Relaxed surfaces of Ti6C2O (P42/mnm)

Miller indices refer to the conventional cell with roughly a = 5.0 Å, c = 9.2 Å. A slab's termination, or an adsorbate's site, needn't be the most stable one. Unless it was free, the lattice is the bulk crystal's, which may come from another functional.

A (110) slab with N added as an adsorbate (C24NO12Ti72), relaxed in r2SCAN with the first 63 atoms held:
109
Lattice="9.2398 0 0 0 14.1041 0 0 0 25.2781" pbc="T T F"
Ti 0.035 10.577 6.239
Ti -0.001 3.527 6.253
Ti 6.194 10.577 6.295
C 3.063 0.032 7.405
C 6.167 0.099 7.434
C 3.063 7.021 7.405
C 6.165 6.952 7.436
O 9.237 0.012 7.548
C 1.574 3.526 7.465
C 7.66 3.525 7.471
O 9.236 7.041 7.55
C 1.588 10.579 7.489
O 4.665 10.578 7.512
C 7.705 10.578 7.546
Ti 1.478 1.425 7.638
Ti 7.768 1.441 7.644
Ti 4.603 1.458 7.61
Ti 1.478 5.627 7.639
Ti 4.601 5.593 7.609
Ti 7.768 5.611 7.646
Ti 4.659 8.41 7.613
Ti 7.696 8.437 7.552
Ti 1.489 8.46 7.625
Ti 1.49 12.697 7.625
Ti 4.66 12.745 7.612
Ti 7.698 12.719 7.554
O 4.617 3.525 7.722
Ti 3.029 3.529 8.941
Ti 6.193 3.529 8.944
Ti 3.125 10.576 8.91
Ti 0.007 3.528 9.001
Ti 6.173 10.578 8.998
Ti 9.213 10.576 8.976
Ti 0 0 9.645
Ti 3.1 0 9.626
Ti 6.14 0 9.626
Ti 0 7.052 9.645
Ti 3.1 7.052 9.626
Ti 6.14 7.052 9.626
C 1.561 0 11.065
O 4.62 0 11.065
C 7.679 0 11.065
Ti 1.52 2.087 11.065
Ti 4.62 2.106 11.065
Ti 7.72 2.087 11.065
O 0 3.526 11.065
C 3.059 3.526 11.065
C 6.18 3.526 11.065
Ti 4.62 4.946 11.065
Ti 1.52 4.965 11.065
Ti 7.72 4.965 11.065
C 1.561 7.052 11.065
O 4.62 7.052 11.065
C 7.679 7.052 11.065
Ti 1.52 9.139 11.065
Ti 7.72 9.139 11.065
Ti 4.62 9.158 11.065
O 0 10.578 11.065
C 3.059 10.578 11.065
C 6.18 10.578 11.065
Ti 1.52 12.017 11.065
Ti 4.62 11.998 11.065
Ti 7.72 12.017 11.065
Ti 3.097 7.017 12.54
Ti 6.148 7.036 12.522
Ti 9.239 7.038 12.48
Ti 0.001 14.088 12.454
Ti 3.099 14.067 12.5
Ti 6.137 14.076 12.494
Ti 3.086 3.571 13.143
Ti 6.17 3.558 13.146
Ti 3.115 10.614 13.144
Ti 9.236 3.557 13.194
Ti 6.153 10.593 13.161
Ti 9.221 10.583 13.185
Ti 4.612 1.439 14.411
O 9.237 0.001 14.522
Ti 1.472 1.443 14.523
Ti 7.77 1.444 14.538
O 4.622 3.562 14.55
Ti 7.722 8.452 14.547
C 3.034 0.003 14.581
C 6.201 0.022 14.567
Ti 1.487 5.65 14.646
Ti 4.652 5.661 14.623
Ti 7.742 5.653 14.57
C 3.068 7.065 14.641
O 9.219 7.052 14.601
Ti 1.471 8.479 14.581
Ti 4.697 8.499 14.575
C 1.585 10.584 14.6
O 4.601 10.614 14.623
Ti 1.482 12.7 14.588
Ti 4.638 12.72 14.617
Ti 7.744 12.699 14.585
C 7.653 3.549 14.69
C 1.602 3.55 14.653
C 6.203 7.036 14.718
C 7.677 10.579 14.652
Ti 0.03 3.391 15.948
Ti 0.04 10.604 15.937
Ti 6.146 10.659 15.939
Ti 6.069 3.238 15.965
Ti 3.159 3.288 15.968
Ti 3.063 10.511 15.953
Ti 3.213 0.373 16.534
Ti 6.02 0.365 16.525
Ti 3.219 7.534 16.538
N 4.606 1.811 16.573

A (110) slab with N added as an adsorbate (C24NO12Ti72), relaxed in r2SCAN with the first 63 atoms held:
109
Lattice="9.2398 0 0 0 14.1041 0 0 0 25.2781" pbc="T T F"
Ti 0.035 10.577 6.239
Ti -0.001 3.527 6.253
Ti 6.194 10.577 6.295
C 3.063 0.032 7.405
C 6.167 0.099 7.434
C 3.063 7.021 7.405
C 6.165 6.952 7.436
O 9.237 0.012 7.548
C 1.574 3.526 7.465
C 7.66 3.525 7.471
O 9.236 7.041 7.55
C 1.588 10.579 7.489
O 4.665 10.578 7.512
C 7.705 10.578 7.546
Ti 1.478 1.425 7.638
Ti 7.768 1.441 7.644
Ti 4.603 1.458 7.61
Ti 1.478 5.627 7.639
Ti 4.601 5.593 7.609
Ti 7.768 5.611 7.646
Ti 4.659 8.41 7.613
Ti 7.696 8.437 7.552
Ti 1.489 8.46 7.625
Ti 1.49 12.697 7.625
Ti 4.66 12.745 7.612
Ti 7.698 12.719 7.554
O 4.617 3.525 7.722
Ti 3.029 3.529 8.941
Ti 6.193 3.529 8.944
Ti 3.125 10.576 8.91
Ti 0.007 3.528 9.001
Ti 6.173 10.578 8.998
Ti 9.213 10.576 8.976
Ti 0 0 9.645
Ti 3.1 0 9.626
Ti 6.14 0 9.626
Ti 0 7.052 9.645
Ti 3.1 7.052 9.626
Ti 6.14 7.052 9.626
C 1.561 0 11.065
O 4.62 0 11.065
C 7.679 0 11.065
Ti 1.52 2.087 11.065
Ti 4.62 2.106 11.065
Ti 7.72 2.087 11.065
O 0 3.526 11.065
C 3.059 3.526 11.065
C 6.18 3.526 11.065
Ti 4.62 4.946 11.065
Ti 1.52 4.965 11.065
Ti 7.72 4.965 11.065
C 1.561 7.052 11.065
O 4.62 7.052 11.065
C 7.679 7.052 11.065
Ti 1.52 9.139 11.065
Ti 7.72 9.139 11.065
Ti 4.62 9.158 11.065
O 0 10.578 11.065
C 3.059 10.578 11.065
C 6.18 10.578 11.065
Ti 1.52 12.017 11.065
Ti 4.62 11.998 11.065
Ti 7.72 12.017 11.065
Ti 6.146 7.036 12.518
Ti 9.237 7.018 12.475
Ti 0.003 14.087 12.457
Ti 3.095 14.075 12.498
Ti 6.141 14.079 12.488
Ti 3.086 7.03 12.558
Ti 3.157 10.605 13.125
Ti 3.099 3.583 13.157
Ti 6.145 3.569 13.157
Ti 9.234 3.561 13.192
Ti 6.18 10.587 13.164
Ti 9.188 10.598 13.184
C 6.198 0.015 14.546
Ti 1.483 1.434 14.545
Ti 4.621 1.433 14.498
Ti 7.768 1.422 14.546
Ti 7.716 8.447 14.469
Ti 1.48 8.512 14.499
C 1.597 10.648 14.476
O -0.001 14.099 14.52
O 4.614 3.525 14.629
C 7.668 3.542 14.645
C 1.573 3.555 14.622
Ti 1.482 5.667 14.631
Ti 7.714 5.661 14.586
O 9.21 7.064 14.607
Ti 4.669 8.508 14.577
O 4.612 10.619 14.637
Ti 1.489 12.712 14.562
Ti 4.653 12.71 14.587
Ti 7.739 12.676 14.602
C 3.056 14.102 14.569
Ti 4.633 5.67 14.654
C 3.066 7.084 14.697
C 6.179 7.064 14.715
C 7.71 10.552 14.747
Ti 6.15 3.344 15.943
Ti 0.016 3.381 15.948
Ti 3.01 10.487 15.947
Ti 3.074 3.391 15.956
Ti 0.215 10.434 15.986
Ti 6.142 10.703 15.959
Ti 3.166 0.239 16.51
Ti 6.109 0.191 16.5
Ti 3.005 7.712 16.63
N 1.684 9.045 16.571

A (210) slab with Ti18O4 beyond the crystal's formula (C14O11Ti60), relaxed in r2SCAN:
85
Lattice="9.2398 0 0 0 11.1503 0 0 0 25.8503" pbc="T T F"
O 4.62 9.944 7.627
Ti 4.62 0.583 8.216
Ti 1.454 0.565 8.41
Ti 7.786 0.565 8.41
O 0 2.058 8.351
Ti 3.067 6.026 8.354
Ti 6.173 6.026 8.354
Ti 0 6.12 8.351
Ti 3.11 9.238 8.638
Ti 6.13 9.238 8.638
Ti 0 9.378 8.672
Ti 1.462 3.519 8.846
Ti 7.778 3.519 8.846
Ti 4.62 3.509 8.883
C 1.551 5.506 9.553
O 4.62 5.518 9.565
C 7.689 5.506 9.553
Ti 3.088 1.66 10.414
Ti 6.152 1.66 10.414
Ti 1.523 7.471 10.364
Ti 4.62 7.477 10.359
Ti 7.717 7.471 10.364
Ti 0 1.701 10.508
O 0 8.9 10.69
C 3.065 8.887 10.695
C 6.175 8.887 10.695
Ti 0 4.97 10.877
Ti 3.1 4.952 10.891
Ti 6.14 4.952 10.891
Ti 1.532 10.292 11.012
Ti 4.62 10.263 11.034
Ti 7.708 10.292 11.012
C 1.565 1.093 11.837
O 4.62 1.093 11.798
C 7.675 1.093 11.837
Ti 1.523 3.053 12.591
Ti 4.62 3.071 12.556
Ti 7.716 3.053 12.591
Ti 0 8.356 12.736
Ti 3.111 8.363 12.726
Ti 6.129 8.363 12.726
O 0 4.46 12.925
C 3.065 4.46 12.925
C 6.175 4.46 12.925
Ti 0 0.564 13.114
Ti 3.111 0.557 13.124
Ti 6.129 0.557 13.124
Ti 4.62 5.849 13.294
Ti 1.523 5.868 13.259
Ti 7.716 5.868 13.259
C 1.565 7.827 14.014
C 7.675 7.827 14.014
O 4.62 7.827 14.052
Ti 1.532 9.779 14.838
Ti 4.62 9.808 14.816
Ti 7.708 9.779 14.838
Ti 0 3.951 14.973
Ti 3.1 3.968 14.959
Ti 6.14 3.968 14.959
O 0 0.02 15.16
C 3.065 0.034 15.156
C 6.175 0.034 15.156
Ti 0 7.22 15.343
Ti 3.088 7.261 15.437
Ti 6.152 7.261 15.437
Ti 1.523 1.449 15.486
Ti 4.62 1.443 15.491
Ti 7.717 1.449 15.486
C 1.551 3.414 16.297
O 4.62 3.402 16.285
C 7.689 3.414 16.297
Ti 1.462 5.401 17.005
Ti 4.62 5.411 16.967
Ti 7.778 5.401 17.005
Ti 0 10.693 17.178
Ti 3.11 10.832 17.212
Ti 6.13 10.832 17.212
Ti 1.454 8.355 17.44
Ti 7.786 8.355 17.44
Ti 0 2.8 17.5
Ti 3.067 2.894 17.496
Ti 6.173 2.894 17.496
O 0 6.862 17.5
Ti 4.62 8.337 17.634
O 4.62 10.126 18.223

A (210) slab with Ti24O5 beyond the crystal's formula (C12O11Ti60), relaxed in r2SCAN:
83
Lattice="9.2398 0 0 0 11.1503 0 0 0 25.8503" pbc="T T F"
O 4.648 9.912 7.656
Ti 4.636 0.56 8.23
Ti 1.427 0.54 8.429
Ti 7.738 0.559 8.413
O 9.227 2.031 8.364
Ti 3.079 6.036 8.368
Ti 6.177 6.082 8.384
Ti 9.238 6.109 8.353
Ti 3.138 9.207 8.649
Ti 6.121 9.245 8.743
Ti 9.107 9.331 8.702
Ti 1.458 3.497 8.847
Ti 7.77 3.502 8.843
Ti 4.632 3.5 8.886
C 1.548 5.482 9.536
O 4.635 5.501 9.568
C 7.695 5.477 9.553
Ti 3.083 1.642 10.417
Ti 6.158 1.654 10.443
Ti 7.769 7.424 10.382
Ti 1.525 7.455 10.359
Ti 4.547 7.458 10.369
Ti 0.004 1.681 10.522
O 0.018 8.882 10.703
C 3.025 8.883 10.707
Ti 3.102 4.936 10.882
Ti 0.002 4.951 10.876
Ti 6.147 4.955 10.893
Ti 1.514 10.292 10.989
Ti 4.558 10.289 11.03
Ti 7.717 10.31 11.05
C 1.581 1.093 11.849
O 4.601 1.093 11.822
C 7.679 1.093 11.864
Ti 7.715 3.045 12.612
Ti 1.525 3.052 12.593
Ti 4.622 3.063 12.568
Ti 3.138 8.416 12.741
Ti 6.158 8.41 12.687
Ti 9.199 8.377 12.728
O 0 4.46 12.925
C 3.068 4.461 12.921
C 6.172 4.459 12.929
Ti 0.041 0.543 13.122
Ti 6.102 0.505 13.11
Ti 3.082 0.51 13.163
Ti 1.525 5.875 13.239
Ti 4.618 5.857 13.282
Ti 7.715 5.868 13.258
C 1.561 7.827 13.986
O 4.639 7.827 14.029
C 7.658 7.827 14.002
Ti 1.523 9.761 14.801
Ti 4.682 9.781 14.82
Ti 7.726 9.778 14.862
Ti 3.093 3.965 14.958
Ti 6.138 3.984 14.968
Ti 9.238 3.97 14.975
C 6.215 0.037 15.143
O 9.222 0.038 15.147
Ti 9.235 7.239 15.329
Ti 3.082 7.266 15.407
Ti 6.156 7.279 15.433
Ti 1.471 1.496 15.468
Ti 4.693 1.462 15.481
Ti 7.715 1.466 15.491
C 1.545 3.443 16.297
O 4.605 3.419 16.282
C 7.691 3.438 16.314
Ti 1.469 5.418 17.007
Ti 4.608 5.42 16.964
Ti 7.782 5.423 17.003
Ti 0.133 10.74 17.148
Ti 3.119 10.826 17.107
Ti 6.102 10.864 17.201
Ti 1.502 8.361 17.437
Ti 7.813 8.38 17.421
Ti 0.002 2.811 17.497
Ti 3.063 2.839 17.466
Ti 6.161 2.884 17.482
O 0.013 6.89 17.486
Ti 4.604 8.36 17.621
O 4.592 10.158 18.194

A (210) slab with Ti24O5 beyond the crystal's formula (C12O11Ti60), relaxed in r2SCAN:
83
Lattice="9.2398 0 0 0 11.1503 0 0 0 25.8503" pbc="T T F"
O 4.631 9.975 7.575
Ti 4.616 0.603 8.203
Ti 6.143 6.032 8.35
Ti 9.194 6.119 8.34
Ti 1.468 0.622 8.418
Ti 7.796 0.606 8.411
O 0.02 2.126 8.387
Ti 3.01 6.036 8.392
Ti 6.108 9.286 8.645
Ti 3.114 9.345 8.656
Ti 0.01 9.426 8.683
Ti 4.533 3.549 8.925
Ti 7.805 3.553 8.879
Ti 1.472 3.576 8.971
O 4.629 5.548 9.581
C 7.646 5.534 9.56
Ti 1.545 7.434 10.302
Ti 3.081 1.618 10.418
Ti 6.156 1.655 10.402
Ti 4.577 7.488 10.352
Ti 7.738 7.49 10.353
Ti 9.232 1.678 10.517
O -0.001 8.906 10.688
C 3.048 8.891 10.701
C 6.173 8.889 10.689
Ti 3.105 4.987 10.931
Ti 6.127 4.969 10.897
Ti 9.221 5.017 10.882
Ti 1.526 10.288 11.037
Ti 4.617 10.262 11.033
Ti 7.703 10.295 11.027
O 4.62 1.09 11.793
C 1.559 1.096 11.855
C 7.667 1.098 11.852
Ti 4.615 3.076 12.533
Ti 1.526 3.079 12.55
Ti 7.716 3.067 12.582
Ti 0.007 8.348 12.72
Ti 3.116 8.364 12.727
Ti 6.128 8.354 12.715
O 0 4.46 12.925
C 3.072 4.468 12.935
C 6.168 4.452 12.915
Ti 3.112 0.566 13.136
Ti 6.123 0.556 13.123
Ti 9.233 0.572 13.13
Ti 4.625 5.844 13.318
Ti 7.713 5.841 13.3
Ti 1.524 5.853 13.268
C 1.573 7.822 13.998
C 7.681 7.824 13.995
O 4.62 7.83 14.058
Ti 1.537 9.776 14.823
Ti 4.623 9.809 14.817
Ti 7.714 9.783 14.813
Ti 6.135 3.934 14.919
Ti 0.019 3.904 14.969
Ti 3.113 3.951 14.953
C 6.192 0.029 15.149
O 0.001 0.014 15.162
C 3.067 0.032 15.161
Ti 0.007 7.243 15.333
Ti 3.083 7.265 15.448
Ti 6.159 7.302 15.432
Ti 1.502 1.43 15.498
Ti 4.663 1.432 15.498
Ti 7.694 1.487 15.548
C 1.594 3.386 16.29
O 4.611 3.372 16.269
Ti 7.768 5.344 16.879
Ti 4.706 5.371 16.925
Ti 1.434 5.368 16.971
Ti 9.23 10.644 17.168
Ti 6.126 10.725 17.195
Ti 3.132 10.784 17.205
Ti 1.444 8.315 17.439
Ti 7.772 8.298 17.432
Ti 0.046 2.801 17.511
Ti 3.097 2.888 17.5
Ti 6.23 2.885 17.459
O 9.22 6.795 17.463
Ti 4.624 8.317 17.648
O 4.609 10.095 18.275

A (210) slab with Ti12O3 beyond the crystal's formula (C16O11Ti60), relaxed in r2SCAN:
87
Lattice="9.2398 0 0 0 11.1503 0 0 0 25.8503" pbc="T T F"
O 4.592 9.972 7.782
Ti 4.61 0.673 8.239
Ti 1.49 0.69 8.311
C 3.051 2.022 8.303
Ti 3.073 6.05 8.35
Ti 6.168 6.02 8.347
Ti 9.225 6.127 8.349
O 9.223 2.034 8.368
Ti 7.816 0.503 8.46
Ti 3.075 9.146 8.631
Ti 6.152 9.163 8.626
Ti 9.208 9.34 8.663
Ti 1.514 3.462 8.814
Ti 4.537 3.482 8.819
Ti 7.753 3.491 8.834
C 1.547 5.489 9.523
C 7.687 5.481 9.545
O 4.612 5.492 9.552
Ti 6.16 1.665 10.443
Ti 7.709 7.45 10.369
Ti 1.52 7.465 10.353
Ti 4.619 7.459 10.357
Ti -0.001 1.693 10.52
Ti 3.111 1.677 10.47
C 3.069 8.891 10.681
C 6.166 8.88 10.678
O 9.237 8.892 10.687
Ti 3.09 4.949 10.888
Ti 6.131 4.923 10.877
Ti 0.005 4.953 10.866
Ti 1.533 10.304 10.975
Ti 4.622 10.266 11.045
Ti 7.707 10.279 11.01
C 1.566 1.091 11.833
O 4.628 1.101 11.825
C 7.679 1.086 11.848
Ti 1.52 3.052 12.594
Ti 4.623 3.072 12.586
Ti 7.72 3.051 12.602
Ti 3.105 8.38 12.717
Ti 6.133 8.379 12.717
Ti 9.234 8.375 12.735
O 0 4.46 12.925
C 3.061 4.458 12.927
C 6.179 4.462 12.923
Ti 0.006 0.545 13.116
Ti 3.107 0.541 13.133
Ti 6.135 0.54 13.134
Ti 1.52 5.869 13.248
Ti 4.616 5.848 13.265
Ti 7.719 5.869 13.256
C 1.561 7.834 14.002
O 4.612 7.819 14.026
C 7.674 7.829 14.018
Ti 1.533 9.791 14.84
Ti 4.618 9.804 14.805
Ti 7.707 9.767 14.875
Ti 3.109 3.997 14.973
Ti 6.15 3.971 14.962
Ti 9.235 3.967 14.985
O 0.003 0.029 15.163
C 3.074 0.04 15.172
C 6.171 0.029 15.169
Ti 0.001 7.227 15.33
Ti 6.129 7.243 15.38
Ti 3.08 7.256 15.408
Ti 1.53 1.47 15.481
Ti 4.621 1.461 15.493
Ti 7.72 1.455 15.498
C 1.553 3.439 16.305
O 4.628 3.428 16.298
C 7.693 3.432 16.328
Ti 1.487 5.429 17.016
Ti 4.703 5.438 17.032
Ti 7.726 5.458 17.036
Ti 0.032 10.731 17.187
Ti 3.088 10.908 17.224
Ti 6.165 10.924 17.219
Ti 1.424 8.417 17.391
Ti 0.015 2.793 17.502
Ti 3.071 2.9 17.503
Ti 6.167 2.87 17.5
O 0.017 6.886 17.482
C 6.189 6.899 17.547
Ti 7.75 8.231 17.539
Ti 4.63 8.247 17.612
O 4.647 10.099 18.069

A (210) slab with Ti18O2 beyond the crystal's formula (C14O9Ti60), relaxed in r2SCAN:
83
Lattice="9.2398 0 0 0 11.1503 0 0 0 24.5301" pbc="T T F"
Ti 4.62 0.525 7.627
Ti 1.48 0.56 7.719
Ti 7.76 0.56 7.719
O 0 2.048 7.687
Ti 3.07 6.014 7.686
Ti 6.17 6.014 7.686
Ti 0 6.097 7.688
Ti 3.081 9.322 8.038
Ti 6.158 9.322 8.038
Ti 0 9.381 8.021
Ti 1.46 3.511 8.185
Ti 4.62 3.485 8.198
Ti 7.78 3.511 8.185
C 1.555 5.5 8.891
O 4.62 5.5 8.893
C 7.685 5.5 8.891
Ti 1.519 7.472 9.69
Ti 4.62 7.475 9.683
Ti 7.72 7.472 9.69
Ti 0 1.674 9.834
Ti 3.092 1.665 9.761
Ti 6.148 1.665 9.761
O 0 8.9 10.037
C 3.068 8.891 10.041
C 6.172 8.891 10.041
Ti 0 4.97 10.216
Ti 3.103 4.951 10.226
Ti 6.137 4.951 10.226
Ti 4.62 10.282 10.336
Ti 1.526 10.294 10.364
Ti 7.713 10.294 10.364
C 1.565 1.094 11.175
O 4.62 1.097 11.151
C 7.675 1.094 11.175
Ti 1.526 3.052 11.931
Ti 4.62 3.07 11.913
Ti 7.714 3.052 11.931
Ti 0 8.353 12.074
Ti 3.109 8.368 12.067
Ti 6.131 8.368 12.067
O 0 4.46 12.265
C 3.064 4.46 12.265
C 6.176 4.46 12.265
Ti 0 0.567 12.456
Ti 3.109 0.552 12.463
Ti 6.131 0.552 12.463
Ti 1.526 5.869 12.599
Ti 4.62 5.85 12.617
Ti 7.714 5.869 12.599
C 1.565 7.826 13.355
O 4.62 7.823 13.379
C 7.675 7.826 13.355
Ti 1.526 9.776 14.166
Ti 4.62 9.788 14.194
Ti 7.713 9.776 14.166
Ti 0 3.95 14.314
Ti 3.103 3.969 14.304
Ti 6.137 3.969 14.304
O 0 0.021 14.494
C 3.068 0.03 14.489
C 6.172 0.03 14.489
Ti 0 7.246 14.697
Ti 1.519 1.449 14.84
Ti 4.62 1.446 14.847
Ti 7.72 1.449 14.84
Ti 3.092 7.255 14.769
Ti 6.148 7.255 14.769
C 1.555 3.42 15.639
O 4.62 3.42 15.637
C 7.685 3.42 15.639
Ti 1.46 5.409 16.345
Ti 4.62 5.435 16.332
Ti 7.78 5.409 16.345
Ti 0 10.689 16.509
Ti 3.081 10.749 16.492
Ti 6.158 10.749 16.492
Ti 0 2.823 16.842
Ti 3.07 2.906 16.845
Ti 6.17 2.906 16.845
O 0 6.872 16.843
Ti 1.48 8.36 16.811
Ti 7.76 8.36 16.811
Ti 4.62 8.395 16.903

A (210) slab with Ti36O7 beyond the crystal's formula (C12O13Ti72), relaxed in r2SCAN:
97
Lattice="9.2398 0 0 0 11.1503 0 0 0 28.0803" pbc="T T F"
O 4.636 9.947 7.753
Ti 4.636 0.627 8.219
Ti 1.485 0.601 8.412
Ti 7.782 0.587 8.412
O 0.021 2.095 8.392
Ti 3.017 6.105 8.409
Ti 6.112 6.118 8.391
Ti 9.214 6.126 8.366
Ti 3.109 9.317 8.763
Ti 6.095 9.268 8.815
Ti 0.022 9.363 8.752
Ti 7.785 3.528 8.893
Ti 4.533 3.572 8.937
Ti 1.465 3.567 8.988
C 7.642 5.504 9.536
O 4.615 5.564 9.599
Ti 1.483 7.372 10.318
Ti 3.091 1.582 10.419
Ti 6.153 1.618 10.407
Ti 7.791 7.432 10.378
Ti 4.523 7.505 10.381
Ti 9.237 1.624 10.501
O 0.019 8.865 10.732
Ti 3.109 5 10.936
Ti 6.122 5.01 10.908
Ti 9.197 5.001 10.89
Ti 1.517 10.286 11.075
Ti 4.622 10.262 11.114
Ti 7.744 10.299 11.078
O 4.62 1.105 11.818
C 1.557 1.093 11.853
C 7.679 1.096 11.851
Ti 1.527 3.075 12.511
Ti 4.617 3.078 12.516
Ti 7.712 3.065 12.531
Ti 6.14 8.355 12.648
Ti 0.003 8.334 12.721
Ti 3.101 8.37 12.697
C 3.067 4.447 12.943
C 6.173 4.448 12.929
O 9.238 4.451 12.917
Ti 0.002 0.589 13.141
Ti 3.104 0.564 13.134
Ti 6.133 0.572 13.123
Ti 1.526 5.845 13.282
Ti 4.618 5.829 13.31
Ti 7.713 5.85 13.286
C 1.581 7.797 14.04
O 4.62 7.805 14.04
C 7.659 7.813 14.041
Ti 1.527 9.76 14.794
Ti 4.622 9.782 14.77
Ti 7.714 9.765 14.798
Ti 6.136 3.896 14.946
Ti 9.238 3.871 14.94
Ti 3.107 3.888 14.957
C 6.173 0.013 15.138
O 0.002 0.009 15.163
C 3.067 0.012 15.151
Ti 6.139 7.24 15.383
Ti 3.1 7.256 15.432
Ti 9.237 7.276 15.359
Ti 1.528 1.395 15.549
Ti 4.622 1.382 15.564
Ti 7.713 1.385 15.569
C 1.561 3.365 16.229
C 7.682 3.367 16.228
O 4.62 3.355 16.262
Ti 1.496 5.311 17.002
Ti 4.618 5.348 16.966
Ti 7.723 5.325 17.006
Ti 6.131 10.611 17.145
Ti 0.043 10.609 17.19
Ti 3.118 10.6 17.172
O 9.221 6.745 17.348
Ti 0.003 2.836 17.579
Ti 3.087 2.842 17.674
Ti 6.149 2.879 17.661
Ti 4.717 8.106 17.699
Ti 1.449 8.178 17.702
Ti 7.757 8.239 17.762
O 4.625 10.046 18.481
C 1.598 10.106 18.544
Ti 4.706 0.888 19.144
Ti 7.775 0.893 19.093
Ti 1.455 0.932 19.188
Ti 9.218 6.247 19.329
Ti 3.145 6.343 19.265
Ti 6.131 6.293 19.318
O 9.219 2.365 19.688
Ti 1.458 3.874 19.668
Ti 7.755 3.859 19.668
Ti 0.026 9.484 19.714
Ti 3.127 9.493 19.69
Ti 6.223 9.505 19.671
Ti 4.604 3.833 19.862
O 4.604 5.663 20.327

A (210) slab with Ti6O2 beyond the crystal's formula (C18O11Ti60), relaxed in r2SCAN:
89
Lattice="9.2398 0 0 0 11.1503 0 0 0 25.8503" pbc="T T F"
O 4.62 9.959 7.76
Ti 4.62 0.684 8.234
Ti 1.495 0.663 8.336
Ti 7.745 0.663 8.336
C 3.05 2.026 8.329
C 6.19 2.026 8.329
Ti 0 6.136 8.348
O 0 2.036 8.387
Ti 3.071 6.059 8.352
Ti 6.168 6.059 8.352
Ti 3.086 9.153 8.618
Ti 6.154 9.153 8.618
Ti 0 9.324 8.648
Ti 1.525 3.448 8.81
Ti 4.62 3.425 8.797
Ti 7.715 3.448 8.81
C 1.556 5.476 9.521
O 4.62 5.471 9.532
C 7.684 5.476 9.521
Ti 4.62 7.458 10.348
Ti 1.524 7.461 10.351
Ti 7.716 7.461 10.351
Ti 0 1.666 10.526
Ti 3.096 1.661 10.491
Ti 6.144 1.661 10.491
O 0 8.899 10.683
C 3.072 8.882 10.673
C 6.167 8.882 10.673
Ti 3.103 4.939 10.881
Ti 6.137 4.939 10.881
Ti 0 4.951 10.855
Ti 1.54 10.3 10.966
Ti 4.62 10.264 11.049
Ti 7.7 10.3 10.966
C 1.559 1.085 11.848
O 4.62 1.095 11.844
C 7.68 1.085 11.848
Ti 1.518 3.051 12.599
Ti 4.62 3.072 12.596
Ti 7.721 3.051 12.599
Ti 0 8.383 12.726
Ti 3.104 8.385 12.707
Ti 6.136 8.385 12.707
O 0 4.46 12.925
C 3.058 4.46 12.925
C 6.182 4.46 12.925
Ti 0 0.537 13.124
Ti 3.104 0.535 13.143
Ti 6.136 0.535 13.143
Ti 4.62 5.849 13.254
Ti 1.518 5.869 13.251
Ti 7.721 5.869 13.251
C 1.559 7.835 14.002
O 4.62 7.825 14.007
C 7.68 7.835 14.002
Ti 4.62 9.806 14.801
Ti 1.54 9.77 14.884
Ti 7.7 9.77 14.884
Ti 0 3.97 14.995
Ti 3.103 3.982 14.969
Ti 6.137 3.982 14.969
O 0 0.022 15.167
C 3.072 0.039 15.178
C 6.167 0.039 15.178
Ti 0 7.255 15.324
Ti 3.096 7.259 15.359
Ti 6.144 7.259 15.359
Ti 1.524 1.459 15.5
Ti 4.62 1.463 15.502
Ti 7.716 1.459 15.5
C 1.556 3.444 16.33
O 4.62 3.449 16.318
C 7.684 3.444 16.33
Ti 1.525 5.473 17.041
Ti 7.715 5.473 17.041
Ti 4.62 5.495 17.053
Ti 0 10.746 17.202
Ti 3.086 10.917 17.232
Ti 6.154 10.917 17.232
Ti 0 2.785 17.503
Ti 3.071 2.862 17.498
Ti 6.168 2.862 17.498
O 0 6.884 17.463
C 3.05 6.894 17.521
C 6.19 6.894 17.521
Ti 1.495 8.257 17.514
Ti 7.745 8.257 17.514
Ti 4.62 8.236 17.616
O 4.62 10.111 18.091
